Relaxed structures from a DFT study of Ru(CH3CH) adsorbed on Ru(10-11)

They can include metastable forms and reference structures, such as a clean host or a free molecule. Learned potentials proposed many of the starting structures, and made any amorphous part.

A slab (C2H4Ru57), relaxed in rev-vdW-DF2 with the first 28 atoms held:
63
Lattice="9.7555 0 0 -4.8777 9.4871 0 0 0 25" pbc="T T F"
Ru 3.493 0 6
Ru 8.371 1.355 6
Ru 3.493 2.711 6
Ru -1.385 4.066 6
Ru 3.493 5.421 6
Ru -1.385 6.777 6
Ru 3.493 8.132 6
Ru 0.866 0 6.343
Ru 5.743 1.355 6.343
Ru 0.866 2.711 6.343
Ru 5.744 4.066 6.343
Ru 0.866 5.421 6.343
Ru 5.744 6.777 6.343
Ru 0.866 8.132 6.343
Ru 7.241 0 8.058
Ru 2.363 1.355 8.058
Ru 7.241 2.711 8.058
Ru 2.363 4.066 8.058
Ru -2.515 5.421 8.058
Ru 2.363 6.777 8.058
Ru -2.515 8.132 8.058
Ru 4.614 0 8.401
Ru -0.264 1.355 8.401
Ru 4.614 2.711 8.401
Ru -0.264 4.066 8.401
Ru 4.614 5.421 8.401
Ru -0.264 6.777 8.401
Ru 4.614 8.132 8.401
Ru 6.115 1.363 10.13
Ru 6.103 6.785 10.142
Ru 1.208 8.131 10.147
Ru 1.219 0.01 10.152
Ru 1.227 2.716 10.159
Ru 6.107 4.07 10.152
Ru 1.227 5.423 10.156
Ru 8.346 0.007 10.49
Ru 3.482 1.349 10.468
Ru 8.355 2.707 10.491
Ru 3.476 4.072 10.475
Ru -1.4 5.423 10.499
Ru 3.475 6.788 10.468
Ru -1.41 8.126 10.495
Ru 5.016 0.01 12.135
Ru 5.004 8.143 12.138
Ru 0.138 1.361 12.152
Ru 4.965 2.675 12.156
Ru 0.148 4.06 12.154
Ru 5.022 5.433 12.19
Ru 0.132 6.776 12.157
Ru 2.339 0.006 12.425
Ru 7.213 1.353 12.42
Ru -2.516 6.833 12.425
Ru 2.336 8.133 12.413
Ru 2.37 2.632 12.499
Ru 7.239 4.065 12.486
Ru 2.355 5.511 12.488
Ru 3.706 4.117 13.99
C 5.679 4.771 14.061
H 6.392 3.859 14.215
H -3.002 6.358 15.116
C 5.852 5.724 15.24
H 4.999 6.415 15.331
H 5.973 5.174 16.189

A slab (C2H4Ru57), relaxed in rev-vdW-DF2 with the first 28 atoms held:
63
Lattice="9.7555 0 0 -4.8777 9.4871 0 0 0 25" pbc="T T F"
Ru 3.493 0 6
Ru 8.371 1.355 6
Ru 3.493 2.711 6
Ru -1.385 4.066 6
Ru 3.493 5.421 6
Ru -1.385 6.777 6
Ru 3.493 8.132 6
Ru 0.866 0 6.343
Ru 5.743 1.355 6.343
Ru 0.866 2.711 6.343
Ru 5.744 4.066 6.343
Ru 0.866 5.421 6.343
Ru 5.744 6.777 6.343
Ru 0.866 8.132 6.343
Ru 7.241 0 8.058
Ru 2.363 1.355 8.058
Ru 7.241 2.711 8.058
Ru 2.363 4.066 8.058
Ru -2.515 5.421 8.058
Ru 2.363 6.777 8.058
Ru -2.515 8.132 8.058
Ru 4.614 0 8.401
Ru -0.264 1.355 8.401
Ru 4.614 2.711 8.401
Ru -0.264 4.066 8.401
Ru 4.614 5.421 8.401
Ru -0.264 6.777 8.401
Ru 4.614 8.132 8.401
Ru 1.228 0.005 10.14
Ru 1.247 2.726 10.122
Ru 1.22 5.435 10.149
Ru 6.116 6.772 10.127
Ru 6.115 1.365 10.168
Ru 6.093 4.064 10.151
Ru 1.231 8.136 10.169
Ru -1.389 2.744 10.444
Ru 8.35 0.011 10.48
Ru 3.476 1.36 10.489
Ru 3.469 4.078 10.492
Ru -1.406 5.428 10.492
Ru 3.468 6.779 10.478
Ru -1.407 8.136 10.489
Ru 4.949 0.015 12.135
Ru 0.128 4.065 12.127
Ru 5.019 5.43 12.132
Ru 0.129 6.776 12.145
Ru 0.1 1.455 12.157
Ru 5.01 2.711 12.151
Ru 4.993 8.055 12.169
Ru 2.35 2.73 12.43
Ru 7.21 4.045 12.424
Ru 2.333 5.414 12.423
Ru -2.528 6.766 12.43
Ru 2.299 0.007 12.453
Ru 7.227 1.363 12.571
Ru 2.379 8.099 12.569
Ru 9.056 0.019 13.932
H 1.594 8.486 14.137
C 7.046 0.084 14.207
C 6.5 0.581 15.54
H 5.403 0.685 15.505
H 6.919 1.57 15.779
H 1.873 9.372 16.359

A slab (C2H4Ru57), relaxed in rev-vdW-DF2 with the first 28 atoms held:
63
Lattice="9.7555 0 0 -4.8777 9.4871 0 0 0 25" pbc="T T F"
Ru 3.493 0 6
Ru 8.371 1.355 6
Ru 3.493 2.711 6
Ru -1.385 4.066 6
Ru 3.493 5.421 6
Ru -1.385 6.777 6
Ru 3.493 8.132 6
Ru 0.866 0 6.343
Ru 5.743 1.355 6.343
Ru 0.866 2.711 6.343
Ru 5.744 4.066 6.343
Ru 0.866 5.421 6.343
Ru 5.744 6.777 6.343
Ru 0.866 8.132 6.343
Ru 7.241 0 8.058
Ru 2.363 1.355 8.058
Ru 7.241 2.711 8.058
Ru 2.363 4.066 8.058
Ru -2.515 5.421 8.058
Ru 2.363 6.777 8.058
Ru -2.515 8.132 8.058
Ru 4.614 0 8.401
Ru -0.264 1.355 8.401
Ru 4.614 2.711 8.401
Ru -0.264 4.066 8.401
Ru 4.614 5.421 8.401
Ru -0.264 6.777 8.401
Ru 4.614 8.132 8.401
Ru 6.122 1.355 10.125
Ru 6.107 6.785 10.133
Ru 1.215 8.134 10.145
Ru 1.218 0.015 10.151
Ru 1.231 2.723 10.155
Ru 6.107 4.074 10.154
Ru 1.226 5.421 10.152
Ru 8.356 0 10.485
Ru 3.477 1.358 10.47
Ru -1.395 2.716 10.489
Ru 3.474 4.068 10.5
Ru -1.407 5.423 10.485
Ru 3.478 6.777 10.48
Ru -1.412 8.139 10.483
Ru 5.011 0.016 12.13
Ru 0.132 1.361 12.143
Ru 0.157 4.07 12.144
Ru 0.102 6.788 12.141
Ru 5.011 8.136 12.143
Ru 5.052 2.665 12.164
Ru 4.988 5.428 12.207
Ru 2.335 0.004 12.425
Ru 7.236 1.345 12.43
Ru 7.238 4.075 12.438
Ru -2.547 6.786 12.426
Ru 2.325 8.143 12.417
Ru 2.394 2.641 12.528
Ru 2.315 5.562 12.505
Ru 3.745 4.069 13.915
C 3.659 4.222 15.765
H 4.508 4.811 16.163
H 1.882 3.095 16.263
C 2.683 3.672 16.741
H 2.222 4.497 17.316
H 3.195 3.024 17.475

A slab (C2H4Ru57), relaxed in rev-vdW-DF2 with the first 28 atoms held:
63
Lattice="9.7555 0 0 -4.8777 9.4871 0 0 0 25" pbc="T T F"
Ru 3.493 0 6
Ru 8.371 1.355 6
Ru 3.493 2.711 6
Ru -1.385 4.066 6
Ru 3.493 5.421 6
Ru -1.385 6.777 6
Ru 3.493 8.132 6
Ru 0.866 0 6.343
Ru 5.743 1.355 6.343
Ru 0.866 2.711 6.343
Ru 5.744 4.066 6.343
Ru 0.866 5.421 6.343
Ru 5.744 6.777 6.343
Ru 0.866 8.132 6.343
Ru 7.241 0 8.058
Ru 2.363 1.355 8.058
Ru 7.241 2.711 8.058
Ru 2.363 4.066 8.058
Ru -2.515 5.421 8.058
Ru 2.363 6.777 8.058
Ru -2.515 8.132 8.058
Ru 4.614 0 8.401
Ru -0.264 1.355 8.401
Ru 4.614 2.711 8.401
Ru -0.264 4.066 8.401
Ru 4.614 5.421 8.401
Ru -0.264 6.777 8.401
Ru 4.614 8.132 8.401
Ru 1.22 0.014 10.149
Ru 6.116 1.351 10.127
Ru 6.106 4.071 10.14
Ru 6.125 6.792 10.123
Ru 1.231 2.715 10.169
Ru 1.238 5.431 10.167
Ru 1.216 8.13 10.151
Ru 3.489 6.81 10.444
Ru 8.349 0.006 10.492
Ru 3.468 1.357 10.478
Ru 8.349 2.715 10.489
Ru 3.472 4.077 10.48
Ru -1.402 5.426 10.489
Ru -1.408 8.144 10.492
Ru 5.019 0.009 12.132
Ru 0.129 1.355 12.145
Ru 0.071 4.081 12.135
Ru 5.006 8.131 12.127
Ru 4.993 2.634 12.169
Ru 4.978 5.521 12.156
Ru 0.132 6.777 12.151
Ru 7.227 1.345 12.43
Ru -2.528 6.796 12.43
Ru 2.332 8.111 12.424
Ru -2.545 9.48 12.423
Ru 7.177 4.073 12.453
Ru 2.379 2.678 12.569
Ru 2.349 5.429 12.571
Ru 4.177 4.086 13.933
H 1.599 3.062 14.14
C 2.168 4.15 14.207
C 1.615 4.65 15.536
H 0.516 4.726 15.504
H 2.012 5.65 15.762
H 1.884 3.969 16.362

A slab (C2H4Ru57), relaxed in rev-vdW-DF2 with the first 28 atoms held:
63
Lattice="9.7555 0 0 -4.8777 9.4871 0 0 0 25" pbc="T T F"
Ru 3.493 0 6
Ru 8.371 1.355 6
Ru 3.493 2.711 6
Ru -1.385 4.066 6
Ru 3.493 5.421 6
Ru -1.385 6.777 6
Ru 3.493 8.132 6
Ru 0.866 0 6.343
Ru 5.743 1.355 6.343
Ru 0.866 2.711 6.343
Ru 5.744 4.066 6.343
Ru 0.866 5.421 6.343
Ru 5.744 6.777 6.343
Ru 0.866 8.132 6.343
Ru 7.241 0 8.058
Ru 2.363 1.355 8.058
Ru 7.241 2.711 8.058
Ru 2.363 4.066 8.058
Ru -2.515 5.421 8.058
Ru 2.363 6.777 8.058
Ru -2.515 8.132 8.058
Ru 4.614 0 8.401
Ru -0.264 1.355 8.401
Ru 4.614 2.711 8.401
Ru -0.264 4.066 8.401
Ru 4.614 5.421 8.401
Ru -0.264 6.777 8.401
Ru 4.614 8.132 8.401
Ru 6.107 1.363 10.133
Ru 1.215 2.713 10.145
Ru 1.244 5.421 10.125
Ru 1.226 0 10.152
Ru 6.095 4.081 10.151
Ru 6.109 6.789 10.155
Ru 1.229 8.14 10.154
Ru 8.349 0.002 10.485
Ru 3.478 1.356 10.48
Ru 8.343 2.718 10.483
Ru 3.478 4.066 10.485
Ru -1.401 5.424 10.47
Ru 3.483 6.782 10.489
Ru -1.403 8.134 10.5
Ru 0.102 1.366 12.141
Ru 5.011 2.715 12.143
Ru 0.134 4.081 12.131
Ru 5.01 5.427 12.143
Ru 5.035 8.136 12.144
Ru 4.988 0.007 12.207
Ru 0.174 6.732 12.164
Ru 7.209 1.365 12.426
Ru 2.325 2.721 12.417
Ru 7.212 4.069 12.425
Ru 2.358 5.411 12.43
Ru 2.361 8.141 12.438
Ru 2.315 0.141 12.505
Ru -2.484 6.706 12.528
Ru -1.137 8.135 13.916
C -1.236 8.299 15.764
H -0.383 8.878 16.167
H -3.03 7.194 16.254
C -2.23 7.772 16.734
H -2.693 8.609 17.289
H -1.736 7.13 17.486
